Relaxed point defects in PCu3S4 (P63mc)

Each is one defect in a periodic cell, named by the atoms that it adds and removes. Nearby atoms may have rearranged, and its site needn't be the most stable one. Unless it was free, the lattice is the bulk crystal's, which may come from another functional.

P in place of one S atom (Cu36P13S47, charge -1), relaxed in r2SCAN+rVV10:
96
Lattice="0 0 -12.1276 0 -12.44 0 -10.7733 -6.22 0" pbc="T T T"
Cu -7.181 -14.577 -12.06
P -10.765 -14.519 -12.124
Cu -9.023 -11.379 -12.059
Cu -5.339 -11.378 -12.059
Cu -1.826 -11.382 -12.061
Cu -3.588 -8.363 -12.088
Cu -10.77 -8.335 -12.06
P -7.178 -8.297 -12.121
Cu -8.928 -5.155 -12.062
Cu -5.431 -5.158 -12.054
Cu -1.737 -5.15 -12.089
P -3.591 -2.079 -12.122
S -7.187 -8.292 -10.072
S -0.008 -8.29 -10.077
S -3.592 -2.081 -10.072
S -8.89 -17.565 -9.816
S -7.184 -14.613 -9.814
S -9.069 -11.357 -9.815
S -5.305 -11.36 -9.816
S -1.881 -11.348 -9.817
S -3.597 -8.402 -9.847
S -5.468 -5.143 -9.808
S -1.703 -5.125 -9.846
S 0 -2.167 -9.818
P -3.593 -10.363 -9.093
P -7.176 -4.148 -9.089
P -0.005 -4.148 -9.088
Cu -9.033 -13.511 -9.013
Cu -5.339 -13.511 -9.03
Cu -1.843 -13.498 -9.04
Cu -7.185 -10.309 -9.036
Cu 0.001 -10.3 -9.016
Cu -8.938 -7.274 -9.033
Cu -5.427 -7.304 -9.027
Cu -1.741 -7.288 -9.027
Cu -3.579 -4.095 -9.024
S -3.603 -10.384 -7.052
S -10.768 -10.335 -7.045
S -7.161 -4.155 -7.044
S -10.755 -16.483 -6.775
S -9.054 -13.54 -6.768
S -5.311 -13.524 -6.779
S -1.901 -13.507 -6.789
S -7.196 -10.271 -6.786
S -8.901 -7.289 -6.779
S -5.476 -7.34 -6.777
P -1.807 -7.255 -6.815
S -3.57 -4.045 -6.774
P -3.6 -14.513 -6.07
P -7.196 -8.294 -6.07
P -0.103 -8.229 -6.091
Cu -8.931 -17.573 -6.001
Cu -7.188 -14.582 -5.997
Cu -9.042 -11.394 -6.01
Cu -5.349 -11.366 -5.995
Cu -1.821 -11.349 -6.012
Cu -3.565 -8.362 -5.999
Cu -5.418 -5.174 -6.008
Cu -1.728 -5.182 -5.998
Cu -0.026 -2.104 -5.994
S -10.763 -14.519 -4.01
S -7.182 -8.298 -4.017
S -3.591 -2.075 -4.016
S -7.175 -14.621 -3.75
S -1.888 -11.35 -3.759
S -9.069 -11.347 -3.757
S -8.878 -5.136 -3.751
S -5.465 -5.14 -3.755
S -5.304 -11.36 -3.748
S -3.597 -8.412 -3.75
S -1.693 -5.13 -3.748
S 0.001 -2.163 -3.749
Cu -10.77 -16.523 -2.986
Cu -9.03 -13.509 -2.985
Cu -5.335 -13.512 -2.974
Cu -1.847 -13.497 -2.98
P -3.595 -10.37 -3.021
Cu -7.186 -10.306 -2.976
Cu -8.922 -7.287 -2.977
Cu -5.433 -7.295 -2.979
Cu -1.73 -7.306 -2.987
P -7.173 -4.151 -3.028
Cu -3.584 -4.087 -2.979
P -0.001 -4.143 -3.023
S -10.759 -10.352 -0.97
S -3.586 -10.384 -0.969
S -7.174 -4.15 -0.975
S -10.765 -16.495 -0.735
S -9.057 -13.528 -0.732
S -5.297 -13.532 -0.723
S -7.18 -10.269 -0.725
S -8.881 -7.306 -0.726
S -5.474 -7.309 -0.727
S -1.698 -7.312 -0.735
S -3.592 -4.049 -0.729
S -1.887 -1.091 -0.727
